Relaxed structures from a DFT study of interstitial O near the interface of amorphous Al2O3 on amorphous InGa3Zn2O8

They can include metastable forms and reference structures, such as a clean host or a free molecule. Learned potentials proposed many of the starting structures, and made any amorphous part.

A periodic cell (Al52Ga30In10O159Zn20), relaxed in r2SCAN:
271
Lattice="11 0 0 0 11 0 0 0 25.3497" pbc="T T T"
Ga 8.377 3.944 0.204
O 7.845 9.338 0.246
O 0.281 9.872 0.318
In 2.485 3.88 0.443
Zn 3.556 0.667 0.699
Zn 7.521 0.286 0.781
O 5.612 7.142 0.785
Ga 5.52 5.186 0.981
Ga 3.399 7.298 1.02
Ga 9.57 9.071 0.952
O 5.744 3.153 1.216
O 3.66 5.434 1.182
O 8.923 5.487 1.168
O 1.488 7.694 1.211
In 10.96 6.168 1.265
O 8.944 2.84 1.586
O 2.942 2.274 1.692
Zn 10.891 2.847 1.689
O 3.271 10.081 1.735
O 0.319 0.969 1.768
Zn 1.428 9.66 1.927
O 6.23 0.319 2.228
O 8.951 10.531 2.158
O 0.745 4.439 2.342
O 9.849 7.784 2.348
Ga 6.009 2.074 2.637
O 5.987 5.464 2.821
Zn 8.289 6.4 2.795
O 3.897 7.796 2.786
O 7.23 7.977 3.138
Ga 10.265 0.357 3.175
Zn 8.659 3.676 3.262
Ga 5.591 7.25 3.312
Ga 2.793 1.998 3.475
Ga 3.83 9.842 3.458
In 7.262 9.987 3.522
O 0.359 9.815 3.613
O 7.266 2.443 3.937
O 4.621 2.522 3.88
Zn 4.745 4.555 3.928
O 0.934 6.7 3.885
Ga 10.697 8.054 3.98
O 2.844 0.326 4.135
Ga 1.235 4.793 4.09
O 9.991 1.853 4.274
O 8.71 5.224 4.317
Zn 2.781 7.113 4.352
O 5.387 9.751 4.42
O 1.722 2.925 4.599
O 3.078 5.182 4.689
O 8.661 10.676 4.939
O 2.921 8.9 5.048
Zn 1.581 10.341 5.139
Ga 8.297 1.521 5.21
O 5.105 7.201 5.151
Ga 5.467 2.434 5.578
O 5.894 4.24 5.638
O 10.018 7.988 5.652
O 0.503 4.685 5.841
Zn 10.705 2.881 5.861
Ga 4.588 8.837 5.986
O 6.636 1.122 6.098
In 7.808 4.97 6.228
Zn 4.801 5.843 6.414
O 8.75 2.848 6.506
In 2.427 3.858 6.544
Zn 10.741 6.32 6.608
O 4.027 2.425 6.745
In 9.131 9.578 6.713
O 0.529 10.29 6.695
O 4.519 10.438 7.001
O 7.091 9.166 7.206
O 0.954 2.439 7.447
O 1.355 7.043 7.447
Ga 6.295 10.803 7.389
O 9.19 5.72 7.502
O 6.314 6.013 7.644
Zn 1.506 0.566 7.774
O 3.639 5.084 7.753
O 4.21 8.043 7.801
Ga 0.857 8.728 7.761
O 8.867 0.251 8.104
Ga 4.441 1.922 8.459
In 8.046 2.216 8.495
O 10.124 8.815 8.468
O 6.128 1.173 8.691
Zn 2.886 6.697 8.709
Ga 3.856 9.786 8.691
In 6.188 7.826 8.771
O 3.151 0.738 8.905
Ga 5.454 4.833 8.942
O 2.014 9.554 8.878
O 7.132 4 9.076
Ga 0.378 2.742 9.213
Zn 8.778 5.133 9.273
O 9.661 3.229 9.542
O 5.503 9.714 9.617
O 0.254 0.886 9.732
O 4.512 3.301 9.665
O 1.618 3.97 9.814
Ga 9.592 10.954 9.814
Ga 9.515 7.912 9.932
O 4.868 6.305 9.959
O 7.789 7.331 9.979
Zn 1.911 0.053 10.371
O 10.062 6.233 10.397
Zn 6.308 0.247 10.561
O 8.208 1.025 10.574
O 2.097 6.943 10.602
Ga 3.088 3.364 10.816
O 9.813 9.487 10.989
In 0.755 5.405 11.196
O 3.025 9.808 11.284
O 2.462 1.764 11.495
In 9.175 2.614 11.677
Zn 7.877 6.323 11.736
Ga 4.468 6.378 11.762
Ga 2.213 8.304 11.875
O 5.325 1.043 12.039
O 3.542 4.693 12.03
O 0.019 3.546 12.066
O 8.211 4.468 12.124
O 6.11 6.917 12.402
Zn 3.684 0.182 12.498
O 10.298 1.06 12.798
Ga 1.071 1.567 12.758
Ga 9.881 9.135 12.848
O 3.519 7.494 12.953
O 8.538 7.853 12.96
O 0.658 8.36 12.986
O 0.679 5.676 13.295
Ga 6.202 1.881 13.38
O 1.975 0.064 13.456
Ga 6.777 8.26 13.524
O 8.045 2.125 13.612
O 6.003 3.692 13.658
Zn 4.119 4.142 13.75
Al 0.182 4.087 13.846
Al 7.847 4.108 13.816
O 6.609 10.058 13.754
O 1.394 2.799 14.024
Al 0.74 7.099 14.274
O 9.731 10.046 14.439
Ga 9.468 0.961 14.572
O 9.555 4.037 14.579
O 7.528 5.632 14.766
Al 3.785 7.533 14.79
O 4.237 5.73 14.986
O 5.546 1.377 15.092
O 5.799 7.639 15.068
O 3.421 9.336 15.062
Al 2.049 10.501 15.099
O 2.139 6.853 15.262
O 10.373 7.316 15.331
Al 6.518 10.866 15.29
O 3.341 3.458 15.491
Al 5.911 5.809 15.597
Al 8.809 6.524 15.705
Al 1.531 2.537 15.799
O 0.874 4.328 15.835
Al 2.579 5.168 15.835
O 8.1 0.399 15.91
O 10.584 1.931 15.868
O 2.346 0.975 16.015
Al 9.993 9.028 15.955
O 0.735 9.688 16.008
Al 4.849 2.724 16.13
O 8.302 8.243 16.065
Al 9.872 3.589 16.366
O 5.883 4.146 16.457
O 5.793 9.836 16.498
Al 6.629 8.234 16.711
Al 4.125 9.396 16.705
O 9.06 5.21 16.905
O 8.178 2.897 16.954
O 4.143 7.685 16.999
O 6.754 6.392 17.152
Al 7.396 4.45 17.354
Al 8.067 1.238 17.476
O 4.41 1.973 17.621
O 2.696 5.332 17.582
O 2.992 10.24 17.634
O 1.655 2.612 17.74
Al 1.235 9.679 17.736
Al 2.776 1.064 17.889
Al 2.967 7.012 18.125
O 10.286 9.172 18.065
O 10.441 3.521 18.182
O 1.523 8.021 18.202
O 6.636 0.642 18.337
Al 1.302 4.386 18.315
O 6.938 8.562 18.435
O 9.464 0.845 18.486
Al 0.027 1.847 18.535
O 0.247 5.809 18.464
O 1.011 0.257 18.56
Al 9.603 5.139 18.891
Al 7.356 6.863 18.904
Al 10.877 7.494 18.903
O 9.107 6.941 19.012
O 7.641 4.819 19.073
Al 5.22 1.582 19.163
Al 6.473 10.072 19.345
Al 9.538 10.271 19.342
O 3.505 0.983 19.638
O 4.834 9.362 19.66
O 3.556 6.832 19.763
O 6.055 6.445 20.047
O 6.044 2.927 20.114
O 1.969 4.303 20.056
O 0.623 1.933 20.227
O 8.034 10.068 20.232
Al 1.091 0.189 20.468
Al 6.29 4.721 20.512
O 5.748 0.453 20.616
O 10.002 4.944 20.606
O 0.347 7.58 20.624
Al 5.004 7.833 20.627
O 2.236 9.803 20.602
Al 3.915 10.532 20.668
Al 3.051 5.525 20.808
O 10.548 10.339 20.75
Al 1.374 3.097 21.246
O 9.02 2.851 21.291
O 4.467 4.622 21.392
Al 6.508 1.811 21.456
Al 0.199 5.964 21.512
Al 1.867 8.212 21.521
O 6.346 8.492 21.644
O 8.235 1.797 21.937
O 1.932 6.307 21.929
O 3.705 8.202 21.899
Al 7.67 9.517 21.89
O 7.307 4.92 22.031
Al 9.094 4.482 22.109
O 1.076 0.428 22.276
O 2.754 2.482 22.258
O 0.503 4.057 22.405
O 3.994 10.948 22.502
Al 10.725 10.172 22.571
Al 4.192 3.437 22.686
O 9.888 6.128 22.731
O 9.187 9.055 22.699
O 5.698 2.496 22.855
Al 2.55 0.847 23.049
O 0.917 8.839 23.039
O 7.108 10.916 22.974
Al 6.643 5.739 23.462
O 5.05 6.318 23.492
Al 4.259 7.837 23.503
Al 8.437 1.077 23.568
Al 9.296 7.506 23.575
Al 5.394 10.717 23.602
O 10.023 0.385 23.921
O 9.292 3.862 23.915
Al 0.064 3.941 24.071
O 7.639 7.091 24.066
O 5.39 9.067 24.214
O 4.08 3.472 24.448
O 2.924 7.954 24.649
O 2.135 0.546 24.703
Al 5.742 2.57 24.786
O 6.678 4.543 24.843
Al 1.114 8.376 24.79
O 5.131 0.847 24.924
O 7.559 1.839 24.886
O 0.938 5.137 25.022
O 10.327 7.702 25.001
O 0.507 2.563 25.077
Al 6.628 8.155 25.111
Al 0.428 0.72 25.252

A periodic cell (Al52Ga30In10O159Zn20, charge +1, net moment 1 μB), relaxed in r2SCAN:
271
Lattice="11 0 0 0 11 0 0 0 25.3497" pbc="T T T"
Ga 8.352 3.917 0.286
O 7.84 9.333 0.252
O 0.271 9.892 0.293
In 2.516 3.878 0.413
Zn 7.586 0.317 0.659
Zn 3.557 0.7 0.743
O 5.585 7.136 0.737
Ga 5.525 5.19 0.98
Ga 9.569 9.077 0.959
Ga 3.386 7.292 1.053
O 5.782 3.169 1.192
O 3.664 5.426 1.188
O 8.947 5.477 1.15
O 1.489 7.729 1.247
In 10.986 6.177 1.297
O 8.986 2.812 1.621
O 2.973 2.301 1.705
Zn 10.937 2.859 1.722
O 3.287 10.072 1.715
O 0.357 0.979 1.776
Zn 1.427 9.705 1.925
O 6.286 0.344 2.14
O 8.982 10.552 2.122
O 0.767 4.458 2.354
O 9.851 7.785 2.352
Ga 6.037 2.076 2.613
O 6.001 5.482 2.812
Zn 8.291 6.39 2.787
O 3.916 7.795 2.798
O 7.238 7.988 3.083
Ga 10.27 0.368 3.176
Zn 8.712 3.638 3.314
Ga 5.611 7.263 3.338
Ga 3.84 9.841 3.447
In 7.275 10.008 3.448
Ga 2.819 2.012 3.487
O 0.364 9.828 3.614
O 7.271 2.433 3.94
O 4.648 2.522 3.868
Zn 4.761 4.559 3.918
O 0.943 6.712 3.891
Ga 10.704 8.067 3.981
O 2.845 0.326 4.108
Ga 1.26 4.806 4.102
O 9.999 1.873 4.271
O 8.723 5.226 4.308
Zn 2.786 7.129 4.364
O 5.412 9.772 4.386
O 1.745 2.94 4.604
O 3.102 5.203 4.691
O 8.668 10.678 4.901
O 2.951 8.913 5.046
Zn 1.599 10.345 5.139
Ga 8.305 1.514 5.215
O 5.159 7.222 5.167
Ga 5.489 2.441 5.569
O 5.904 4.251 5.626
O 10.027 7.996 5.654
O 0.519 4.696 5.847
Zn 10.705 2.9 5.874
Ga 4.627 8.86 5.977
O 6.655 1.137 6.12
In 7.811 4.989 6.217
Zn 4.805 5.852 6.407
O 8.755 2.864 6.494
In 2.438 3.858 6.553
Zn 10.749 6.326 6.611
O 4.045 2.43 6.737
In 9.12 9.578 6.688
O 0.545 10.3 6.694
O 4.536 10.455 6.995
O 7.086 9.162 7.198
O 0.955 2.448 7.446
Ga 6.314 10.81 7.404
O 9.188 5.739 7.495
O 1.342 7.061 7.471
O 6.318 6.01 7.645
O 3.644 5.094 7.748
Zn 1.512 0.58 7.77
O 4.219 8.054 7.787
Ga 0.852 8.75 7.774
O 8.844 0.258 8.067
Ga 4.444 1.922 8.452
In 8.035 2.222 8.471
O 10.114 8.876 8.487
O 6.127 1.175 8.704
Zn 2.9 6.717 8.691
Ga 3.861 9.792 8.675
In 6.188 7.824 8.769
O 3.148 0.746 8.907
Ga 5.455 4.834 8.938
O 2.025 9.549 8.895
O 7.13 4 9.094
Ga 0.369 2.741 9.213
Zn 8.778 5.132 9.26
O 9.647 3.222 9.521
O 5.498 9.71 9.619
O 0.247 0.88 9.717
O 4.511 3.302 9.659
O 1.625 3.969 9.791
Ga 9.595 10.921 9.766
Ga 9.513 7.913 9.927
O 4.864 6.307 9.951
O 7.79 7.323 9.979
Zn 1.904 0.057 10.372
O 10.079 6.236 10.367
Zn 6.302 0.24 10.565
O 8.212 0.99 10.555
O 2.13 6.956 10.607
Ga 3.088 3.364 10.804
O 9.81 9.481 10.994
In 0.781 5.425 11.147
O 3.006 9.829 11.318
O 2.452 1.785 11.52
In 9.134 2.584 11.639
Zn 7.858 6.312 11.727
Ga 4.442 6.38 11.747
Ga 2.208 8.316 11.886
O 5.316 1.052 12.037
O 0.005 3.524 11.969
O 3.516 4.696 12.028
O 8.247 4.469 12.139
O 6.091 6.903 12.396
Zn 3.67 0.207 12.509
O 10.29 1.103 12.827
Ga 1.067 1.603 12.784
Ga 9.866 9.117 12.843
O 3.504 7.485 12.961
O 8.522 7.838 12.964
O 0.652 8.35 12.996
O 0.629 5.658 13.271
Ga 6.181 1.9 13.377
O 1.957 0.107 13.481
Ga 6.755 8.256 13.501
O 8.026 2.137 13.614
O 5.991 3.712 13.639
Al 0.066 4.067 13.68
Zn 4.105 4.147 13.747
O 6.599 10.053 13.739
Al 7.836 4.099 13.817
O 1.293 2.869 14.075
Al 0.722 7.071 14.264
O 9.735 10.038 14.432
Ga 9.461 0.957 14.576
O 9.562 4.039 14.597
O 7.524 5.618 14.775
Al 3.758 7.515 14.788
O 4.222 5.719 14.998
O 5.531 1.384 15.088
O 5.781 7.631 15.054
O 3.37 9.323 15.055
Al 2.012 10.502 15.104
O 2.113 6.807 15.261
O 10.363 7.3 15.33
Al 6.505 10.873 15.268
O 3.32 3.438 15.49
Al 5.9 5.797 15.585
Al 8.8 6.515 15.708
Al 1.488 2.519 15.84
O 8.091 0.393 15.896
O 10.567 1.909 15.907
Al 2.584 5.139 15.863
Al 9.983 9.014 15.939
O 2.338 0.963 16.035
O 0.718 9.68 16.035
Al 4.829 2.71 16.149
O 0.89 4.293 16.121
O 8.293 8.233 16.075
Al 9.884 3.587 16.387
O 5.866 4.137 16.449
O 5.765 9.845 16.465
Al 6.597 8.239 16.676
Al 4.098 9.409 16.677
O 9.043 5.207 16.926
O 8.168 2.893 16.96
O 4.123 7.7 16.994
O 6.724 6.393 17.146
Al 7.373 4.438 17.346
Al 8.066 1.228 17.461
O 2.729 5.328 17.607
O 4.419 1.974 17.662
O 2.996 10.227 17.671
O 1.638 2.542 17.799
Al 1.229 9.657 17.761
Al 2.792 1.057 17.916
Al 2.956 7.005 18.108
O 10.285 9.139 18.097
O 10.399 3.491 18.214
Al 1.253 4.37 18.195
O 1.515 8.001 18.245
O 6.637 0.635 18.318
O 6.868 8.568 18.403
O 9.435 0.82 18.511
Al 0.014 1.822 18.548
O 0.219 5.792 18.512
O 0.981 0.213 18.607
Al 9.576 5.121 18.9
Al 7.348 6.884 18.858
Al 10.857 7.477 18.935
O 9.085 6.928 19.046
O 7.573 4.855 19.067
Al 5.254 1.603 19.225
Al 6.465 10.107 19.322
Al 9.545 10.239 19.346
O 3.515 0.982 19.672
O 3.57 6.8 19.746
O 4.873 9.373 19.791
O 1.925 4.276 20.016
O 6.117 2.946 20.116
O 6.098 6.538 20.113
O 8.026 9.903 20.193
O 0.541 1.904 20.263
Al 1.051 0.157 20.488
Al 6.271 4.728 20.517
O 5.844 0.501 20.631
O 9.903 4.832 20.628
Al 4.881 7.792 20.607
O 2.211 9.766 20.615
O 0.274 7.533 20.676
Al 3.874 10.547 20.69
Al 3.008 5.475 20.763
O 10.495 10.336 20.802
Al 1.374 3.072 21.21
O 4.468 4.611 21.319
Al 6.771 1.876 21.476
Al 0.146 5.871 21.52
Al 1.804 8.188 21.555
O 6.429 8.23 21.687
O 8.45 2.592 21.898
O 1.902 6.26 21.901
O 3.691 8.156 21.924
Al 7.792 9.408 21.854
O 7.293 4.973 22.017
Al 9.005 4.342 22.093
O 2.762 2.501 22.235
O 1.079 0.428 22.276
O 0.46 3.99 22.385
O 7.741 0.536 22.458
O 3.926 10.947 22.495
Al 4.243 3.416 22.639
Al 10.712 10.219 22.637
O 9.239 9 22.747
O 5.748 2.485 22.823
O 9.864 5.989 22.81
O 6.904 10.477 23.032
Al 2.524 0.897 23.055
O 0.914 8.852 23.064
Al 8.798 1.781 23.512
Al 6.639 5.744 23.47
O 5.017 6.23 23.46
Al 4.2 7.724 23.531
Al 9.319 7.432 23.615
Al 5.208 10.681 23.663
O 10.1 0.582 23.934
O 9.351 3.633 23.981
Al 0.12 3.986 24.084
O 7.629 7.102 24.06
O 5.344 8.995 24.155
O 4.109 3.463 24.408
O 2.161 0.563 24.71
Al 5.771 2.57 24.746
O 2.891 7.904 24.664
O 7.576 1.902 24.834
O 6.722 4.564 24.839
Al 1.103 8.379 24.816
O 5.12 0.854 24.928
O 0.967 5.199 25.01
O 10.34 7.684 25.025
O 0.627 2.63 25.111
Al 6.626 8.163 25.113
Al 0.46 0.76 25.267

A periodic cell (Al52Ga30In10O159Zn20, charge +1, net moment 1 μB), relaxed in r2SCAN:
271
Lattice="11 0 0 0 11 0 0 0 25.3497" pbc="T T T"
Ga 8.381 3.934 0.2
O 7.855 9.344 0.24
O 0.289 9.869 0.316
In 2.493 3.879 0.441
Zn 3.563 0.665 0.706
Zn 7.539 0.297 0.787
O 5.602 7.136 0.758
Ga 5.524 5.184 0.986
Ga 3.408 7.294 1.029
Ga 9.577 9.072 0.955
O 5.747 3.157 1.217
O 3.664 5.428 1.191
O 8.927 5.479 1.157
O 1.495 7.688 1.218
In 10.965 6.162 1.262
O 8.96 2.831 1.576
O 2.946 2.274 1.693
Zn 10.907 2.846 1.689
O 3.28 10.078 1.742
O 0.331 0.968 1.768
Zn 1.436 9.658 1.93
O 6.236 0.322 2.224
O 8.96 10.533 2.155
O 0.753 4.442 2.346
O 9.854 7.78 2.347
Ga 6.011 2.075 2.637
O 5.991 5.471 2.823
Zn 8.29 6.402 2.779
O 3.909 7.793 2.795
O 7.229 7.983 3.109
Ga 10.274 0.357 3.174
Zn 8.674 3.673 3.248
Ga 5.6 7.253 3.331
Ga 2.791 1.999 3.476
Ga 3.837 9.85 3.465
In 7.266 9.989 3.515
O 0.363 9.813 3.614
O 4.621 2.522 3.88
O 7.273 2.451 3.928
Zn 4.738 4.551 3.912
O 0.934 6.7 3.897
Ga 10.695 8.055 3.98
O 2.843 0.33 4.14
Ga 1.24 4.799 4.098
O 9.998 1.854 4.271
O 8.722 5.226 4.298
Zn 2.777 7.124 4.347
O 5.396 9.757 4.426
O 1.73 2.939 4.602
O 3.092 5.198 4.712
O 8.66 10.681 4.933
O 2.933 8.903 5.054
Zn 1.584 10.337 5.144
Ga 8.299 1.526 5.2
O 5.141 7.214 5.171
Ga 5.459 2.436 5.58
O 5.887 4.243 5.629
O 10.019 7.991 5.655
Zn 10.713 2.876 5.857
O 0.504 4.689 5.853
Ga 4.598 8.849 5.995
O 6.64 1.137 6.101
In 7.807 4.958 6.192
Zn 4.79 5.84 6.394
O 8.751 2.864 6.49
In 2.424 3.857 6.559
Zn 10.739 6.325 6.606
In 9.129 9.583 6.704
O 0.533 10.292 6.7
O 4.027 2.43 6.755
O 4.524 10.449 7.011
O 7.091 9.168 7.213
O 0.951 2.44 7.448
Ga 6.304 10.812 7.388
O 9.164 5.743 7.482
O 1.336 7.047 7.475
O 6.307 6.018 7.625
Zn 1.506 0.57 7.783
O 3.655 5.094 7.753
O 4.214 8.051 7.802
Ga 0.851 8.74 7.776
O 8.861 0.264 8.079
Ga 4.444 1.919 8.466
In 8.04 2.223 8.47
O 10.115 8.856 8.486
O 6.131 1.174 8.696
Zn 2.899 6.721 8.699
Ga 3.858 9.796 8.701
In 6.19 7.831 8.778
O 3.15 0.746 8.922
Ga 5.438 4.835 8.934
O 2.017 9.558 8.89
O 7.125 4.017 9.046
Ga 0.369 2.748 9.216
Zn 8.778 5.146 9.265
O 9.644 3.234 9.516
O 5.5 9.707 9.634
O 0.249 0.889 9.727
O 4.517 3.302 9.669
O 1.634 3.972 9.785
Ga 9.596 10.935 9.782
Ga 9.515 7.914 9.937
O 4.877 6.31 9.951
O 7.8 7.289 9.963
O 10.1 6.239 10.349
Zn 1.904 0.07 10.386
Zn 6.31 0.241 10.565
O 8.212 1.006 10.558
O 2.147 6.961 10.608
Ga 3.089 3.365 10.813
O 9.802 9.487 10.994
In 0.794 5.431 11.149
O 3.018 9.83 11.301
O 2.457 1.785 11.525
In 9.148 2.591 11.648
Zn 7.851 6.314 11.739
Ga 4.444 6.391 11.749
Ga 2.218 8.324 11.89
O 5.325 1.05 12.034
O 0.007 3.545 11.964
O 3.521 4.705 12.024
O 8.235 4.469 12.13
O 6.092 6.921 12.394
Zn 3.69 0.193 12.512
O 10.304 1.104 12.823
Ga 1.084 1.587 12.799
Ga 9.871 9.122 12.847
O 3.513 7.497 12.965
O 8.526 7.844 12.955
O 0.656 8.355 12.987
O 0.647 5.668 13.269
Ga 6.195 1.889 13.379
O 1.978 0.09 13.478
Ga 6.764 8.262 13.516
O 8.04 2.137 13.612
O 5.998 3.702 13.642
Al 0.082 4.077 13.681
Zn 4.117 4.162 13.744
O 6.604 10.059 13.748
Al 7.841 4.101 13.817
O 1.31 2.874 14.061
Al 0.736 7.081 14.264
O 9.733 10.046 14.43
Ga 9.467 0.964 14.581
O 9.57 4.048 14.584
O 7.53 5.623 14.769
Al 3.777 7.526 14.801
O 4.24 5.729 14.995
O 5.541 1.379 15.086
O 5.803 7.636 15.066
O 3.406 9.333 15.061
Al 2.039 10.502 15.113
O 2.128 6.82 15.256
O 10.372 7.309 15.321
Al 6.517 10.868 15.284
O 3.329 3.454 15.478
Al 5.912 5.805 15.597
Al 8.81 6.519 15.702
Al 1.495 2.536 15.83
O 8.101 0.397 15.906
O 10.578 1.925 15.888
Al 2.596 5.156 15.864
Al 9.991 9.023 15.94
O 2.334 0.981 16.018
O 0.724 9.687 16.019
Al 4.838 2.721 16.126
O 0.9 4.309 16.097
O 8.305 8.237 16.068
Al 9.897 3.595 16.379
O 5.88 4.139 16.451
O 5.793 9.838 16.494
Al 6.627 8.232 16.703
Al 4.123 9.405 16.696
O 8.183 2.896 16.945
O 9.063 5.211 16.913
O 4.142 7.693 16.989
O 6.752 6.388 17.153
Al 7.394 4.439 17.346
Al 8.072 1.237 17.472
O 4.405 1.969 17.62
O 2.746 5.343 17.607
O 2.987 10.238 17.633
Al 1.23 9.67 17.746
O 1.646 2.561 17.789
Al 2.773 1.059 17.9
Al 2.983 7.02 18.13
O 10.284 9.153 18.082
O 10.416 3.506 18.215
Al 1.282 4.38 18.204
O 1.527 8.013 18.211
O 6.638 0.639 18.331
O 6.938 8.556 18.43
O 9.457 0.834 18.497
O 0.237 5.808 18.477
O 0.997 0.231 18.59
Al 0.024 1.837 18.561
Al 9.593 5.121 18.884
Al 7.345 6.853 18.899
Al 10.876 7.494 18.903
O 9.102 6.931 19.036
O 7.63 4.814 19.069
Al 5.221 1.578 19.157
Al 6.474 10.071 19.331
Al 9.54 10.26 19.348
O 3.509 0.974 19.642
O 4.843 9.349 19.673
O 3.567 6.842 19.771
O 1.945 4.303 20.022
O 6.051 2.912 20.118
O 6.061 6.445 20.062
O 8.029 10.051 20.234
O 0.59 1.912 20.264
Al 1.084 0.169 20.483
Al 6.287 4.71 20.512
O 5.75 0.436 20.608
O 9.973 4.95 20.611
O 0.347 7.564 20.63
Al 4.994 7.819 20.638
O 2.24 9.79 20.608
Al 3.918 10.526 20.671
Al 3.047 5.501 20.766
O 10.541 10.315 20.767
Al 1.38 3.101 21.221
O 8.96 2.874 21.273
O 4.463 4.608 21.37
Al 6.499 1.787 21.456
Al 0.209 5.94 21.517
Al 1.878 8.209 21.531
O 6.35 8.483 21.66
O 8.251 1.798 21.917
O 1.942 6.301 21.902
O 3.712 8.207 21.913
Al 7.677 9.522 21.896
O 7.307 4.919 22.035
Al 9.089 4.503 22.135
O 1.081 0.401 22.29
O 2.747 2.484 22.254
O 0.493 4.064 22.383
O 4 10.955 22.503
Al 10.728 10.158 22.587
Al 4.192 3.434 22.677
O 9.891 6.13 22.731
O 9.184 9.054 22.712
O 5.705 2.495 22.851
O 0.916 8.817 23.043
O 7.111 10.938 22.956
Al 2.552 0.849 23.052
Al 6.641 5.738 23.467
O 5.048 6.314 23.464
Al 4.264 7.837 23.515
Al 8.446 1.084 23.574
Al 9.299 7.505 23.586
Al 5.396 10.727 23.606
O 10.024 0.384 23.924
O 9.3 3.85 23.904
Al 0.076 3.934 24.062
O 7.64 7.088 24.068
O 5.408 9.069 24.201
O 4.083 3.475 24.44
O 2.146 0.546 24.708
O 2.932 7.953 24.658
Al 5.742 2.577 24.786
O 6.681 4.54 24.84
Al 1.121 8.369 24.799
O 5.137 0.853 24.927
O 7.564 1.849 24.882
O 0.945 5.134 25.012
O 10.332 7.697 25.007
O 0.516 2.559 25.069
Al 6.638 8.159 25.115
Al 0.439 0.718 25.256
